Relaxed crystal structures

Y2Ru2Sn (Immm), relaxed in r2SCAN:
{"group": "Immm", "cell": {"a": 4.367, "b": 5.761, "c": 8.534}, "sites": [["Y", "4j", 0.5, 0, 0.2913], ["Ru", "4h", 0, 0.2075, 0.5], ["Sn", "2a", 0, 0, 0]]}

Y6Zr3NbSn6 (P312), relaxed in r2SCAN:
{"group": "P312", "cell": {"a": 8.802, "c": 6.054}, "sites": [["Nb", "1c", "1/3", "2/3", 0], ["Zr", "1d", "1/3", "2/3", 0.5], ["Zr", "1e", "2/3", "1/3", 0], ["Zr", "1f", "2/3", "1/3", 0.5], ["Y", "6l", 0.2425, 0.999, 0.2491], ["Sn", "6l", 0.5975, 0.9968, 0.2448]]}

Y3Zr2Sn2Ge (Cmcm), relaxed in r2SCAN:
{"group": "Cmcm", "cell": {"a": 15.034, "b": 8.697, "c": 6.07}, "sites": [["Zr", "8e", 0.3413, 0, 0], ["Y", "4c", 0, 0.2542, 0.25], ["Y", "8g", 0.1179, 0.8754, 0.25], ["Ge", "4c", 0, 0.6047, 0.25], ["Sn", "8g", 0.2991, 0.6977, 0.25]]}

Y3ZrTiSn3 (P-6c2), relaxed in r2SCAN:
{"group": "P-6c2", "cell": {"a": 8.761, "c": 6.09}, "sites": [["Ti", "2c", "1/3", "2/3", 0], ["Zr", "2e", "2/3", "1/3", 0], ["Y", "6k", 0.2443, 0.9994, 0.25], ["Sn", "6k", 0.5982, 0.9963, 0.25]]}
